Relaxed structures from a DFT study of cyclo[C(CHCH2)CHCHCHCH] adsorbed on Al/Ir-terminated IrAl(110)

They can include metastable forms and reference structures, such as a clean host or a free molecule. Learned potentials proposed many of the starting structures, and made any amorphous part.

A slab (Al32C7H7Ir32), relaxed in rev-vdW-DF2 with the first 32 atoms held:
78
Lattice="10.4141 0 0 -3.4714 9.8185 0 0 0 22.5" pbc="T T F"
Ir 0.868 1.227 6
Al 3.471 1.227 6
Ir 6.075 1.227 6
Al 8.678 1.227 6
Al 0 3.682 6
Ir 2.603 3.682 6
Al 5.207 3.682 6
Ir 7.81 3.682 6
Ir -0.868 6.136 6
Al 1.736 6.136 6
Ir 4.339 6.136 6
Al 6.943 6.136 6
Al -1.736 8.591 6
Ir 0.868 8.591 6
Al 3.471 8.591 6
Ir 6.075 8.591 6
Al 0 0 8.126
Ir 2.603 0 8.126
Al 5.207 0 8.126
Ir 7.81 0 8.126
Ir -0.868 2.455 8.126
Al 1.736 2.455 8.126
Ir 4.339 2.455 8.126
Al 6.943 2.455 8.126
Al -1.736 4.909 8.126
Ir 0.868 4.909 8.126
Al 3.471 4.909 8.126
Ir 6.075 4.909 8.126
Ir -2.603 7.364 8.126
Al 0 7.364 8.126
Ir 2.603 7.364 8.126
Al 5.207 7.364 8.126
Al 3.46 1.212 10.239
Ir 6.104 1.195 10.227
Ir 0.829 1.262 10.216
Ir 2.599 3.687 10.194
Ir 7.825 3.675 10.234
Ir -0.861 6.139 10.19
Ir 4.375 6.115 10.21
Ir 0.876 8.582 10.192
Ir 6.039 8.61 10.226
Al 8.673 1.227 10.299
Al 0.01 3.699 10.3
Al 5.204 3.679 10.291
Al 1.747 6.138 10.258
Al 6.951 6.145 10.289
Al -1.729 8.596 10.264
Al 3.469 8.569 10.311
Ir 4.288 2.397 12.245
Ir 2.606 0.015 12.271
Ir 0.898 4.96 12.293
Ir 2.577 7.317 12.295
Ir -2.58 7.387 12.278
Ir 7.843 0.038 12.448
Ir 9.53 2.438 12.421
Al 6.86 2.474 12.389
Ir 6.062 4.932 12.396
Al -1.698 4.961 12.391
Al -3.401 9.79 12.394
Al 1.737 2.482 12.471
Al 3.47 4.886 12.499
Al 5.187 7.35 12.454
Al 1.705 9.758 12.453
Al -0.004 7.395 12.585
C 9.65 1.497 14.447
C 8.751 0.289 14.471
C 7.387 0.759 14.541
C 8.814 2.675 14.504
C 6.369 4.546 14.564
C 7.407 2.242 14.653
C 6.317 3.088 14.717
H 5.325 2.635 14.836
H 0.218 1.457 14.923
H 7.307 4.998 14.911
H 6.597 0.17 15.008
H -1.247 3.599 14.965
H 5.61 9.193 14.966
H 5.526 5.049 15.051

A slab (Al32C7H7Ir32), relaxed in rev-vdW-DF2 with the first 32 atoms held:
78
Lattice="10.4141 0 0 -3.4714 9.8185 0 0 0 22.5" pbc="T T F"
Ir 0.868 1.227 6
Al 3.471 1.227 6
Ir 6.075 1.227 6
Al 8.678 1.227 6
Al 0 3.682 6
Ir 2.603 3.682 6
Al 5.207 3.682 6
Ir 7.81 3.682 6
Ir -0.868 6.136 6
Al 1.736 6.136 6
Ir 4.339 6.136 6
Al 6.943 6.136 6
Al -1.736 8.591 6
Ir 0.868 8.591 6
Al 3.471 8.591 6
Ir 6.075 8.591 6
Al 0 0 8.126
Ir 2.603 0 8.126
Al 5.207 0 8.126
Ir 7.81 0 8.126
Ir -0.868 2.455 8.126
Al 1.736 2.455 8.126
Ir 4.339 2.455 8.126
Al 6.943 2.455 8.126
Al -1.736 4.909 8.126
Ir 0.868 4.909 8.126
Al 3.471 4.909 8.126
Ir 6.075 4.909 8.126
Ir -2.603 7.364 8.126
Al 0 7.364 8.126
Ir 2.603 7.364 8.126
Al 5.207 7.364 8.126
Ir 0.864 1.218 10.187
Ir 6.036 1.252 10.215
Ir 7.788 3.709 10.213
Ir -0.825 6.104 10.234
Ir 4.368 6.123 10.203
Ir 0.868 8.593 10.192
Al 3.485 8.609 10.233
Ir 6.086 8.587 10.191
Al 3.465 1.212 10.289
Al 8.674 1.224 10.262
Al -0.007 3.674 10.295
Ir 2.594 3.684 10.253
Al 5.205 3.683 10.305
Al 1.741 6.139 10.297
Al 6.959 6.147 10.309
Al -1.734 8.577 10.256
Ir 2.667 7.435 12.239
Ir 9.539 2.418 12.28
Ir -2.554 7.386 12.294
Ir -0.891 9.768 12.279
Ir 4.343 9.799 12.27
Al 1.712 2.371 12.363
Ir 4.386 2.439 12.421
Al 6.998 2.392 12.429
Ir 6.069 4.852 12.411
Al 3.478 5.002 12.38
Ir 0.885 4.92 12.467
Al 8.661 4.904 12.467
Al 0.03 7.379 12.466
Al 5.279 7.392 12.465
Al 1.732 9.809 12.503
Al 6.927 9.799 12.582
C 3.689 2.857 14.514
C 5.109 3.075 14.496
C 1.576 4.293 14.538
C 5.37 4.542 14.519
C 0.816 5.504 14.598
C 3.036 4.175 14.665
C 4.03 5.146 14.716
H 1.041 3.382 14.831
H 1.348 6.435 14.815
H 3.227 1.952 14.914
H 5.83 2.373 14.922
H 3.863 6.214 14.865
H -0.181 5.455 15.042
H 6.193 4.903 15.144

A slab (Al32C7H7Ir32), relaxed in rev-vdW-DF2 with the first 32 atoms held:
78
Lattice="10.4141 0 0 -3.4714 9.8185 0 0 0 22.5" pbc="T T F"
Ir 0.868 1.227 6
Al 3.471 1.227 6
Ir 6.075 1.227 6
Al 8.678 1.227 6
Al 0 3.682 6
Ir 2.603 3.682 6
Al 5.207 3.682 6
Ir 7.81 3.682 6
Ir -0.868 6.136 6
Al 1.736 6.136 6
Ir 4.339 6.136 6
Al 6.943 6.136 6
Al -1.736 8.591 6
Ir 0.868 8.591 6
Al 3.471 8.591 6
Ir 6.075 8.591 6
Al 0 0 8.126
Ir 2.603 0 8.126
Al 5.207 0 8.126
Ir 7.81 0 8.126
Ir -0.868 2.455 8.126
Al 1.736 2.455 8.126
Ir 4.339 2.455 8.126
Al 6.943 2.455 8.126
Al -1.736 4.909 8.126
Ir 0.868 4.909 8.126
Al 3.471 4.909 8.126
Ir 6.075 4.909 8.126
Ir -2.603 7.364 8.126
Al 0 7.364 8.126
Ir 2.603 7.364 8.126
Al 5.207 7.364 8.126
Ir 0.865 1.227 10.191
Ir 6.078 1.227 10.197
Ir 2.57 3.699 10.207
Ir 7.816 3.679 10.197
Ir -0.848 6.12 10.226
Ir 4.307 6.169 10.222
Ir 0.91 8.56 10.234
Ir 6.076 8.593 10.194
Al 3.473 1.232 10.253
Al 8.676 1.223 10.25
Al -0.014 3.668 10.29
Al 5.204 3.682 10.267
Al 1.74 6.139 10.313
Al 6.942 6.126 10.253
Al -1.729 8.595 10.265
Al 3.481 8.604 10.31
Ir 2.633 0.018 12.258
Ir 7.847 0.048 12.289
Ir 4.333 2.445 12.272
Ir 9.515 2.403 12.268
Ir 6.082 4.908 12.264
Ir 7.802 7.347 12.252
Ir 0.897 4.877 12.362
Al 3.514 4.866 12.421
Al 5.236 7.383 12.439
Al 5.232 0.038 12.452
Al 1.725 2.42 12.484
Al -0.044 7.392 12.457
Ir 2.624 7.353 12.457
Al -3.44 9.807 12.524
Al 6.92 2.469 12.551
Al 8.659 4.873 12.556
C 1.841 7.53 14.549
C 0.6 5.229 14.558
C 3.166 6.98 14.553
C 0.65 6.692 14.734
H 1.425 4.62 14.946
C -0.767 4.854 14.93
H 3.296 5.934 14.854
H 3.967 7.628 14.917
H 1.722 8.565 14.887
H -1.092 3.825 15.081
C -0.633 7.138 15.073
C -1.5 6.003 15.202
H -0.919 8.177 15.232
H 7.86 6.043 15.47
